Relaxed structures: P63/mmc NiSb(10-11) on Fm-3m TiC(100)

3 cells of NiSb(10-11) on 8 of TiC(100), with [01-1-1] along [001]; the film is strained by +4.2% and −0.1% in the plane and −1.4% along its normal. The learned potential PET-MAD placed the film on the substrate, for up to three pairs of terminations. DFT then relaxed up to 6 Å on each side of the interface, with the rest of the substrate held and the rest of the film rigid, and the same atoms of each slab alone.

The interface (48 C, 30 Ni, 30 Sb and 48 Ti atoms), relaxed in r2SCAN+rVV10:
156
Lattice="6.1178 6.1178 0 -6.1178 6.1178 0 0 0 38.4" pbc="T T F"
C -0.001 0 6.718
C -3.06 3.059 6.718
C -0.001 3.059 6.718
C 3.058 3.059 6.718
C -3.06 6.118 6.718
C -0.001 6.118 6.718
C 3.058 6.118 6.718
C -0.001 9.177 6.718
Ti -1.531 1.53 6.819
Ti 1.528 1.53 6.819
Ti -4.59 4.589 6.819
Ti -1.531 4.589 6.819
Ti 1.528 4.589 6.819
Ti 4.587 4.589 6.819
Ti -1.531 7.648 6.819
Ti 1.528 7.648 6.819
Ti -0.001 0.002 8.908
C 1.528 1.529 8.892
Ti -3.06 3.061 8.908
Ti -0.001 3.061 8.908
Ti 3.058 3.061 8.908
C -1.531 4.588 8.892
C 1.528 4.588 8.892
C 4.587 4.588 8.892
Ti -3.06 6.12 8.908
Ti -0.001 6.12 8.908
Ti 3.058 6.12 8.908
C -1.531 7.647 8.892
C 1.528 7.647 8.892
C 4.587 7.647 8.892
Ti -0.001 9.178 8.908
C 1.528 10.706 8.892
C 0 -0.001 11.045
C -3.059 3.058 11.045
C 0 3.058 11.045
C 3.059 3.058 11.045
C -3.059 6.117 11.045
C 0 6.117 11.045
C 3.058 6.117 11.045
C 0 9.176 11.045
Ti -1.53 1.532 11.053
Ti 1.528 1.532 11.053
Ti -4.589 4.591 11.053
Ti -1.53 4.591 11.053
Ti 1.528 4.591 11.053
Ti 4.587 4.591 11.053
Ti -1.53 7.65 11.053
Ti 1.528 7.649 11.053
C -1.529 1.53 13.212
Ti -3.057 3.06 13.204
Ti 0.007 3.062 13.205
Ti 3.058 3.059 13.199
C -4.583 4.59 13.225
C -1.519 4.587 13.217
C 1.534 4.588 13.209
C 4.588 4.587 13.218
Ti -6.115 6.117 13.196
Ti -3.052 6.114 13.2
Ti 0.012 6.116 13.213
Ti 3.053 6.12 13.208
C -4.584 7.642 13.219
C -1.52 7.647 13.214
C 1.534 7.652 13.214
Ti 0.009 9.175 13.202
Ti -1.531 1.532 15.327
Ti -4.583 4.598 15.346
Ti -4.581 7.624 15.336
Ti -1.505 7.645 15.33
Ti -1.532 10.699 15.323
C 0.012 3.043 15.374
C -3.046 3.073 15.382
Ti -1.499 4.585 15.354
Ti 1.537 4.585 15.371
C -3.036 6.112 15.351
C 0.015 6.121 15.39
C 3.066 6.118 15.388
C 6.109 6.108 15.357
Ti 1.536 7.662 15.373
C -3.048 9.165 15.373
C 0.005 9.189 15.393
Ti -2.976 6.117 17.405
Ti 6.05 6.112 17.417
Ti -3.043 9.13 17.425
C -1.521 1.523 17.52
Ti 0.026 3.005 17.451
Ti -3.014 3.087 17.454
C 1.556 4.571 17.469
Ti 0.029 6.136 17.503
Ti 3.055 6.134 17.465
C -1.504 7.652 17.533
C 1.548 7.681 17.504
Ti -0.007 9.191 17.486
C -1.47 4.581 17.58
C 4.583 4.582 17.596
C -4.566 7.584 17.588
C -4.561 4.661 17.656
Ni -4.622 6.279 19.215
Ni 1.539 4.311 19.317
Ni 1.568 8.051 19.341
Ni -1.075 4.426 19.497
Sb 4.021 4.336 19.93
Sb -2.2 2.212 20.161
Sb -2.385 6.386 20.333
Ni -0.68 8.367 20.4
Ni 5.519 6.337 20.549
Sb 1.025 2.23 20.59
Sb 1.051 10.301 20.579
Sb 0.779 6.183 20.711
Ni 3.24 6.278 21.642
Ni -2.704 4.249 21.785
Ni -2.765 8.344 21.874
Sb 5.571 6.259 23.047
Sb -0.479 8.355 23.02
Sb -0.516 4.221 23.055
Ni 1.146 2.221 23.162
Ni 1.162 6.252 23.215
Ni 1.177 10.36 23.181
Sb 2.854 8.31 23.337
Sb 2.872 4.268 23.351
Sb -3.304 6.28 23.39
Ni -0.988 2.198 24.599
Ni -0.988 6.277 24.599
Ni -0.988 10.355 24.599
Sb 1.338 2.199 25.782
Sb 1.338 6.278 25.782
Sb 1.338 10.356 25.782
Ni 3.008 4.238 25.991
Ni -3.11 6.277 25.991
Ni 3.008 8.317 25.991
Sb -1.44 4.238 26.198
Sb 4.678 6.277 26.198
Sb -1.439 8.316 26.198
Ni 0.889 4.238 27.353
Ni -5.229 6.278 27.353
Ni 0.889 8.317 27.353
Sb 3.195 4.237 28.614
Sb -2.923 6.276 28.614
Sb 3.195 8.316 28.614
Ni -1.224 4.239 28.773
Ni 4.894 6.278 28.773
Ni -1.224 8.318 28.773
Sb 0.419 2.2 28.922
Sb 0.419 6.279 28.922
Sb 0.419 10.357 28.922
Ni -3.34 4.236 30.157
Ni 2.778 6.276 30.157
Ni -3.34 8.315 30.157
Ni 0.575 2.194 31.356
Sb -0.957 4.234 31.375
Ni 0.575 6.272 31.356
Sb 5.161 6.273 31.375
Sb -0.957 8.312 31.375
Ni 0.575 10.351 31.356
Sb 2.16 4.236 31.752
Sb -3.958 6.276 31.752
Sb 2.16 8.315 31.752

The strained slab of P63/mmc NiSb(10-11) alone (30 Ni and 30 Sb atoms), relaxed in r2SCAN+rVV10:
60
Lattice="6.1178 6.1178 0 -6.1178 6.1178 0 0 0 25.6" pbc="T T F"
Ni 1.681 4.229 6.637
Ni -4.437 6.268 6.637
Ni 1.681 8.307 6.637
Sb -2.112 2.19 7.332
Sb 4.005 4.229 7.332
Sb -2.112 6.268 7.332
Sb 1.05 2.189 7.769
Ni -0.565 4.229 7.751
Sb 1.05 6.268 7.769
Ni 5.553 6.268 7.751
Ni -0.565 8.307 7.751
Sb 1.05 10.347 7.769
Ni -2.697 4.229 9.014
Ni 3.421 6.268 9.014
Ni -2.697 8.307 9.014
Sb -0.406 4.229 10.242
Sb 5.712 6.268 10.242
Sb -0.406 8.307 10.242
Ni 1.27 2.19 10.366
Ni 1.27 6.268 10.366
Ni 1.27 10.347 10.366
Sb 2.965 4.229 10.541
Sb -3.152 6.268 10.541
Sb 2.965 8.307 10.541
Ni -0.861 2.189 11.786
Ni -0.861 6.267 11.786
Ni -0.861 10.346 11.786
Sb 1.466 2.19 12.97
Sb 1.466 6.269 12.97
Sb 1.466 10.347 12.97
Ni 3.135 4.229 13.178
Ni -2.983 6.268 13.178
Ni 3.135 8.307 13.178
Sb -1.312 4.228 13.385
Sb 4.806 6.268 13.385
Sb -1.312 8.307 13.385
Ni 1.016 4.229 14.541
Ni -5.101 6.268 14.541
Ni 1.016 8.308 14.541
Sb 3.323 4.228 15.802
Sb -2.795 6.267 15.802
Sb 3.323 8.306 15.802
Ni -1.096 4.23 15.961
Ni 5.022 6.269 15.961
Ni -1.096 8.308 15.961
Sb 0.546 2.191 16.11
Sb 0.546 6.269 16.11
Sb 0.546 10.348 16.11
Ni -3.212 4.227 17.345
Ni 2.905 6.266 17.345
Ni -3.212 8.305 17.345
Ni 0.702 2.184 18.544
Ni 0.702 6.263 18.544
Ni 0.702 10.341 18.544
Sb -0.829 4.224 18.563
Sb 5.289 6.263 18.563
Sb -0.829 8.303 18.563
Sb 2.288 4.227 18.94
Sb -3.83 6.266 18.94
Sb 2.288 8.306 18.94

The interface (48 C, 30 Ni, 30 Sb and 48 Ti atoms), relaxed in r2SCAN+rVV10:
156
Lattice="6.1178 6.1178 0 -6.1178 6.1178 0 0 0 38.4" pbc="T T F"
C -0.001 0 6.516
C -3.06 3.059 6.516
C -0.001 3.059 6.516
C 3.058 3.059 6.516
C -3.06 6.118 6.516
C -0.001 6.118 6.516
C 3.058 6.118 6.516
C -0.001 9.177 6.516
Ti -1.531 1.53 6.617
Ti 1.528 1.53 6.617
Ti -4.59 4.589 6.617
Ti -1.531 4.589 6.617
Ti 1.528 4.589 6.617
Ti 4.587 4.589 6.617
Ti -1.531 7.648 6.617
Ti 1.528 7.648 6.617
Ti -0.001 0.002 8.706
C 1.528 1.529 8.69
Ti -3.06 3.061 8.706
Ti -0.001 3.061 8.706
Ti 3.058 3.061 8.706
C -1.531 4.588 8.69
C 1.528 4.588 8.69
C 4.587 4.588 8.69
Ti -3.06 6.12 8.706
Ti -0.001 6.12 8.706
Ti 3.058 6.12 8.706
C -1.531 7.647 8.69
C 1.528 7.647 8.69
C 4.587 7.647 8.69
Ti -0.001 9.178 8.706
C 1.528 10.706 8.69
C 0 -0.001 10.843
C -3.059 3.058 10.843
C 0 3.058 10.843
C 3.059 3.058 10.843
C -3.059 6.117 10.843
C 0 6.117 10.843
C 3.058 6.117 10.843
C 0 9.176 10.843
Ti -1.53 1.532 10.851
Ti 1.528 1.532 10.851
Ti -4.589 4.591 10.851
Ti -1.53 4.591 10.851
Ti 1.528 4.591 10.851
Ti 4.587 4.591 10.851
Ti -1.53 7.65 10.851
Ti 1.528 7.649 10.851
C -1.533 1.534 13.005
Ti -3.062 3.062 13
Ti -0.002 3.057 12.992
Ti 3.057 3.057 13
C -4.588 4.594 13.025
C -1.535 4.591 13.027
C 1.525 4.588 13.007
C 4.585 4.585 13.005
Ti -6.115 6.118 13.001
Ti -3.063 6.118 12.993
Ti -0.006 6.119 12.995
Ti 3.055 6.118 12.999
C -4.588 7.643 13.025
C -1.535 7.646 13.027
C 1.525 7.649 13.007
Ti -0.002 9.18 12.992
C -0.008 3.059 15.147
Ti -1.538 4.592 15.132
Ti 1.528 4.588 15.131
Ti 4.575 4.597 15.137
Ti -1.538 7.644 15.132
Ti 1.528 7.648 15.131
Ti 4.575 7.639 15.137
C -0.008 9.177 15.147
C -0.001 0 15.165
C -3.068 3.068 15.184
C 3.05 3.05 15.184
Ti -4.583 4.59 15.156
C -3.06 6.118 15.23
C -0.014 6.118 15.18
C 3.05 6.118 15.168
Ti -4.583 7.646 15.156
Ti -0.018 3.047 17.177
Ti 0.032 6.118 17.248
Ti 6.087 6.118 17.242
Ti -0.018 9.188 17.177
Ti 3.038 3.09 17.281
C 1.515 4.604 17.281
C 4.563 4.571 17.282
Ti -3.069 6.118 17.319
Ti 3.039 6.118 17.282
C 1.515 7.632 17.28
C 4.564 7.664 17.282
Ti 3.038 9.145 17.281
C 1.486 1.549 17.447
C 1.486 10.686 17.448
C -1.534 4.574 17.48
C -1.534 7.661 17.482
Ni 1.12 1.913 19.414
Ni 1.12 10.315 19.416
Sb -0.585 4.149 19.657
Sb -0.584 8.077 19.655
Sb 5.295 6.113 19.828
Sb 2.674 4.069 20.045
Ni 1.113 6.113 19.959
Sb 2.675 8.157 20.043
Sb -3.475 6.114 20.186
Ni -1.093 2.079 21.247
Ni -1.155 6.113 21.207
Ni -1.093 10.145 21.246
Sb 1.219 2.043 22.323
Sb 1.219 10.181 22.322
Sb 1.174 6.112 22.488
Ni 2.856 4.048 22.641
Ni 2.855 8.175 22.64
Ni -3.251 6.112 22.681
Sb -1.561 4.071 22.865
Sb 4.515 6.112 22.873
Sb -1.561 8.153 22.865
Ni -5.39 6.111 24.006
Ni 0.757 4.077 24.065
Ni 0.757 8.146 24.066
Sb 3.07 4.073 25.227
Sb -3.048 6.112 25.227
Sb 3.07 8.152 25.227
Ni -1.379 4.073 25.435
Ni 4.739 6.112 25.435
Ni -1.379 8.151 25.435
Sb 0.292 2.033 25.642
Sb 0.292 6.112 25.642
Sb 0.292 10.19 25.642
Ni -3.501 4.072 26.827
Ni 2.617 6.111 26.827
Ni -3.501 8.15 26.827
Sb -1.187 4.073 28.036
Sb 4.931 6.112 28.036
Sb -1.187 8.151 28.036
Ni 0.49 2.035 28.222
Ni 0.491 6.113 28.222
Ni 0.491 10.192 28.222
Sb 2.162 4.074 28.359
Sb -3.956 6.113 28.359
Sb 2.162 8.152 28.359
Ni -1.639 2.031 29.579
Ni -1.639 6.11 29.579
Ni -1.639 10.188 29.579
Sb 0.734 2.031 30.803
Sb 0.734 6.11 30.803
Sb 0.734 10.188 30.803
Ni 2.352 4.07 30.862
Ni -3.766 6.109 30.862
Ni 2.352 8.148 30.862
Sb -2.22 4.071 31.248
Sb 3.898 6.111 31.248
Sb -2.22 8.15 31.248
Ni 0.096 4.071 31.958
Ni -6.022 6.11 31.958
Ni 0.096 8.15 31.958

The strained slab of P63/mmc NiSb(10-11) alone (30 Ni and 30 Sb atoms), relaxed in r2SCAN+rVV10:
60
Lattice="6.1178 6.1178 0 -6.1178 6.1178 0 0 0 25.6" pbc="T T F"
Sb -0.47 4.067 6.621
Sb 5.648 6.106 6.621
Sb -0.47 8.146 6.621
Ni 1.119 2.028 7.05
Sb 2.671 4.067 7.005
Sb -3.447 6.106 7.005
Ni 1.119 6.106 7.05
Sb 2.671 8.146 7.005
Ni 1.119 10.185 7.05
Ni -1.116 2.028 8.202
Ni -1.116 6.106 8.202
Ni -1.116 10.185 8.202
Sb 1.204 2.028 9.486
Sb 1.204 6.107 9.486
Sb 1.204 10.185 9.486
Ni 2.864 4.067 9.623
Ni -3.254 6.107 9.624
Ni 2.864 8.146 9.623
Sb -1.545 4.067 9.757
Sb 4.573 6.106 9.757
Sb -1.545 8.146 9.757
Ni 0.73 4.067 11.063
Ni -5.388 6.107 11.063
Ni 0.73 8.146 11.063
Sb 3.057 4.068 12.213
Sb -3.061 6.107 12.213
Sb 3.057 8.146 12.213
Ni -1.392 4.067 12.422
Ni 4.726 6.107 12.422
Ni -1.392 8.146 12.422
Sb 0.279 2.028 12.628
Sb 0.279 6.106 12.628
Sb 0.279 10.185 12.628
Ni -3.514 4.067 13.814
Ni 2.604 6.106 13.814
Ni -3.514 8.145 13.814
Sb -1.2 4.067 15.023
Sb 4.918 6.107 15.023
Sb -1.2 8.146 15.023
Ni 0.478 2.03 15.208
Ni 0.478 6.108 15.208
Ni 0.478 10.187 15.208
Sb 2.149 4.068 15.346
Sb -3.969 6.108 15.346
Sb 2.149 8.147 15.346
Ni -1.652 2.026 16.566
Ni -1.652 6.104 16.566
Ni -1.652 10.183 16.566
Sb 0.721 2.026 17.789
Ni 2.339 4.064 17.849
Ni -3.779 6.104 17.849
Sb 0.721 6.104 17.789
Ni 2.339 8.143 17.849
Sb 0.721 10.183 17.789
Sb -2.232 4.066 18.235
Sb 3.885 6.105 18.235
Sb -2.232 8.145 18.235
Ni 0.083 4.066 18.944
Ni -6.035 6.105 18.944
Ni 0.083 8.144 18.944
